Relaxed surfaces of AlNi4Cu4 (I4/mmm)

Miller indices refer to the conventional cell with roughly a = 7.5 Å, c = 3.5 Å. A slab's termination, or an adsorbate's site, needn't be the most stable one. Unless it was free, the lattice is the bulk crystal's, which may come from another functional.

A (301) slab (4 Al, 16 Cu and 16 Ni atoms), relaxed in RPBE:
36
Lattice="7.6611 0 0 3.742 6.685 0 0 0 20.426" pbc="T T F"
Cu 6.284 3.684 7.042
Cu 10.121 5.933 7.034
Al 2.497 1.464 7.079
Ni 5.057 1.48 7.137
Ni 7.617 1.456 7.145
Ni 3.761 3.69 7.137
Cu 8.873 3.692 7.071
Ni 4.991 5.935 7.145
Cu 7.556 5.939 7.071
Cu 7.602 4.457 9.145
Al 0.007 0.004 9.184
Ni 2.554 0.009 9.168
Ni 5.132 0.003 9.153
Ni 1.255 2.224 9.168
Cu 3.795 2.225 9.178
Cu 6.362 2.234 9.181
Ni 2.51 4.477 9.153
Cu 5.057 4.461 9.181
Cu 3.852 0.762 11.245
Cu 2.546 2.989 11.245
Cu 5.113 2.998 11.248
Al 8.902 5.219 11.242
Ni 6.399 0.745 11.273
Cu 1.306 0.766 11.281
Ni 7.653 2.998 11.258
Ni 3.776 5.22 11.273
Ni 6.354 5.214 11.258
Ni 5.148 1.533 13.289
Ni 3.852 3.743 13.289
Al 6.411 3.759 13.347
Ni 8.953 3.766 13.281
Ni 7.659 5.973 13.281
Cu 2.625 1.539 13.384
Cu 7.696 1.53 13.355
Cu 5.094 5.968 13.355
Cu 10.191 5.974 13.392

A (301) slab with H added as an adsorbate (4 Al, 16 Cu, 1 H and 16 Ni atoms), relaxed in RPBE with the first 18 atoms held:
37
Lattice="7.6611 0 0 3.742 6.685 0 0 0 20.426" pbc="T T F"
Al 2.497 1.464 5.829
Cu 6.284 3.684 5.792
Cu 8.873 3.692 5.821
Cu 7.556 5.939 5.821
Cu 10.121 5.933 5.784
Ni 5.057 1.48 5.887
Ni 7.617 1.456 5.895
Ni 3.761 3.69 5.887
Ni 4.991 5.935 5.895
Al 0.007 0.004 7.934
Ni 2.554 0.009 7.918
Ni 5.132 0.003 7.903
Ni 1.255 2.224 7.918
Cu 3.795 2.225 7.928
Cu 6.362 2.234 7.931
Ni 2.51 4.477 7.903
Cu 5.057 4.461 7.931
Cu 7.602 4.457 7.895
Ni 6.395 0.735 10.025
Cu 1.308 0.767 10.03
Cu 3.854 0.755 10.006
Cu 2.541 2.994 10.006
Cu 5.112 2.997 9.994
Ni 7.654 2.99 10.005
Ni 3.765 5.221 10.025
Ni 6.347 5.219 10.005
Al 8.89 5.212 9.994
Ni 5.162 1.566 12.038
Ni 3.888 3.739 12.038
Cu 2.631 1.542 12.12
Cu 7.707 1.532 12.097
Al 6.425 3.767 12.087
Ni 8.962 3.779 12.074
Cu 5.102 5.977 12.097
Ni 7.675 5.974 12.074
Cu 10.206 5.983 12.167
H 8.815 5.168 13.008

A (301) slab with H added as an adsorbate (4 Al, 16 Cu, 1 H and 16 Ni atoms), relaxed in RPBE with the first 18 atoms held:
37
Lattice="7.6611 0 0 3.742 6.685 0 0 0 20.426" pbc="T T F"
Al 2.497 1.464 5.829
Cu 6.284 3.684 5.792
Cu 8.873 3.692 5.821
Cu 7.556 5.939 5.821
Cu 10.121 5.933 5.784
Ni 5.057 1.48 5.887
Ni 7.617 1.456 5.895
Ni 3.761 3.69 5.887
Ni 4.991 5.935 5.895
Al 0.007 0.004 7.934
Ni 2.554 0.009 7.918
Ni 5.132 0.003 7.903
Ni 1.255 2.224 7.918
Cu 3.795 2.225 7.928
Cu 6.362 2.234 7.931
Ni 2.51 4.477 7.903
Cu 5.057 4.461 7.931
Cu 7.602 4.457 7.895
Ni 6.396 0.733 10.035
Cu 1.303 0.769 10.031
Cu 3.849 0.763 9.994
Cu 2.547 2.99 9.995
Cu 5.106 2.998 10.011
Ni 7.657 3 10.017
Ni 3.78 5.221 10.004
Ni 6.348 5.208 10.01
Al 8.9 5.217 9.989
Ni 5.15 1.531 12.038
Ni 8.952 3.762 12.048
Ni 7.64 5.98 12.018
Cu 2.62 1.525 12.125
Cu 7.691 1.526 12.104
Ni 3.851 3.731 12.078
Al 6.41 3.756 12.105
Cu 5.098 5.972 12.093
Cu 10.185 5.977 12.162
H 2.564 4.355 12.981

A (301) slab with H added as an adsorbate (4 Al, 16 Cu, 1 H and 16 Ni atoms), relaxed in RPBE with the first 18 atoms held:
37
Lattice="7.6611 0 0 3.742 6.685 0 0 0 20.426" pbc="T T F"
Al 2.497 1.464 5.829
Cu 6.284 3.684 5.792
Cu 8.873 3.692 5.821
Cu 7.556 5.939 5.821
Cu 10.121 5.933 5.784
Ni 5.057 1.48 5.887
Ni 7.617 1.456 5.895
Ni 3.761 3.69 5.887
Ni 4.991 5.935 5.895
Al 0.007 0.004 7.934
Ni 2.554 0.009 7.918
Ni 5.132 0.003 7.903
Ni 1.255 2.224 7.918
Cu 3.795 2.225 7.928
Cu 6.362 2.234 7.931
Ni 2.51 4.477 7.903
Cu 5.057 4.461 7.931
Cu 7.602 4.457 7.895
Ni 6.399 0.739 10.02
Cu 1.306 0.767 10.039
Cu 3.845 0.761 10.002
Cu 2.541 2.986 9.988
Cu 5.106 2.991 10.005
Ni 7.653 3.001 10.016
Ni 3.776 5.213 10.017
Ni 6.345 5.207 10.011
Al 8.902 5.213 9.991
Ni 5.162 1.503 12.035
Ni 7.644 5.948 12.016
Cu 7.682 1.506 12.106
Ni 3.842 3.726 12.062
Al 6.398 3.737 12.106
Ni 8.944 3.739 12.068
Cu 5.09 5.953 12.099
Cu 10.181 5.964 12.135
Cu 2.626 1.514 12.163
H 2.569 3.151 12.987

A (301) slab with OH added as an adsorbate (4 Al, 16 Cu, 1 H, 16 Ni and 1 O atoms), relaxed in RPBE with the first 18 atoms held:
38
Lattice="7.6611 0 0 3.742 6.685 0 0 0 20.426" pbc="T T F"
Al 2.497 1.464 5.829
Cu 6.284 3.684 5.792
Cu 8.873 3.692 5.821
Cu 7.556 5.939 5.821
Cu 10.121 5.933 5.784
Ni 5.057 1.48 5.887
Ni 7.617 1.456 5.895
Ni 3.761 3.69 5.887
Ni 4.991 5.935 5.895
Al 0.007 0.004 7.934
Ni 2.554 0.009 7.918
Ni 5.132 0.003 7.903
Ni 1.255 2.224 7.918
Cu 3.795 2.225 7.928
Cu 6.362 2.234 7.931
Ni 2.51 4.477 7.903
Cu 5.057 4.461 7.931
Cu 7.602 4.457 7.895
Ni 6.39 0.748 10.025
Cu 1.315 0.757 9.997
Cu 3.868 0.775 10.012
Cu 2.534 2.983 9.971
Cu 5.123 2.997 10.047
Ni 7.627 2.995 10.045
Ni 3.768 5.221 10.003
Ni 6.349 5.202 10.023
Al 8.897 5.221 9.98
Cu 7.76 1.481 12.046
Ni 3.773 3.781 11.977
Ni 8.952 3.779 12.005
Ni 7.667 5.981 12.021
Cu 2.619 1.542 12.112
Ni 5.127 1.528 12.134
Cu 5.094 5.965 12.077
Cu 10.188 5.975 12.127
Al 6.467 3.815 12.236
O 5.911 2.781 13.655
H 5.245 3.101 14.288

A (301) slab with OH added as an adsorbate (4 Al, 16 Cu, 1 H, 16 Ni and 1 O atoms), relaxed in RPBE with the first 18 atoms held:
38
Lattice="7.6611 0 0 3.742 6.685 0 0 0 20.426" pbc="T T F"
Al 2.497 1.464 5.829
Cu 6.284 3.684 5.792
Cu 8.873 3.692 5.821
Cu 7.556 5.939 5.821
Cu 10.121 5.933 5.784
Ni 5.057 1.48 5.887
Ni 7.617 1.456 5.895
Ni 3.761 3.69 5.887
Ni 4.991 5.935 5.895
Al 0.007 0.004 7.934
Ni 2.554 0.009 7.918
Ni 5.132 0.003 7.903
Ni 1.255 2.224 7.918
Cu 3.795 2.225 7.928
Cu 6.362 2.234 7.931
Ni 2.51 4.477 7.903
Cu 5.057 4.461 7.931
Cu 7.602 4.457 7.895
Cu 3.849 0.742 10.003
Ni 6.396 0.741 10.004
Cu 1.312 0.769 10.007
Cu 2.527 2.997 10.003
Cu 5.102 2.991 9.98
Ni 7.634 3.011 10.05
Ni 3.77 5.219 10.004
Ni 6.356 5.191 10.05
Al 8.891 5.212 10.02
Ni 5.179 1.551 12.013
Ni 3.883 3.762 12.013
Cu 7.725 1.512 12.065
Cu 2.648 1.552 12.118
Ni 9.052 3.764 12.082
Cu 5.092 6.002 12.065
Cu 10.238 6.002 12.127
Ni 7.706 6.06 12.082
Al 6.345 3.72 12.168
O 7.513 4.405 13.439
H 7.529 4.414 14.409

A (301) slab with OH added as an adsorbate (4 Al, 16 Cu, 1 H, 16 Ni and 1 O atoms), relaxed in RPBE with the first 18 atoms held:
38
Lattice="7.6611 0 0 3.742 6.685 0 0 0 20.426" pbc="T T F"
Al 2.497 1.464 5.829
Cu 6.284 3.684 5.792
Cu 8.873 3.692 5.821
Cu 7.556 5.939 5.821
Cu 10.121 5.933 5.784
Ni 5.057 1.48 5.887
Ni 7.617 1.456 5.895
Ni 3.761 3.69 5.887
Ni 4.991 5.935 5.895
Al 0.007 0.004 7.934
Ni 2.554 0.009 7.918
Ni 5.132 0.003 7.903
Ni 1.255 2.224 7.918
Cu 3.795 2.225 7.928
Cu 6.362 2.234 7.931
Ni 2.51 4.477 7.903
Cu 5.057 4.461 7.931
Cu 7.602 4.457 7.895
Ni 6.383 0.74 10.022
Cu 1.304 0.764 9.991
Cu 3.856 0.766 9.996
Cu 2.552 2.991 9.996
Ni 7.637 2.99 10.021
Ni 3.763 5.208 10.022
Ni 6.339 5.203 10.021
Al 8.896 5.215 9.98
Cu 5.12 3.002 10.055
Ni 8.973 3.778 12.014
Ni 7.679 5.985 12.014
Cu 2.607 1.529 12.104
Ni 5.137 1.481 12.086
Cu 7.729 1.513 12.057
Ni 3.802 3.759 12.086
Cu 5.095 6.005 12.057
Cu 10.197 5.978 12.136
Al 6.536 3.832 12.173
O 5.378 3.153 13.446
H 5.387 3.158 14.417
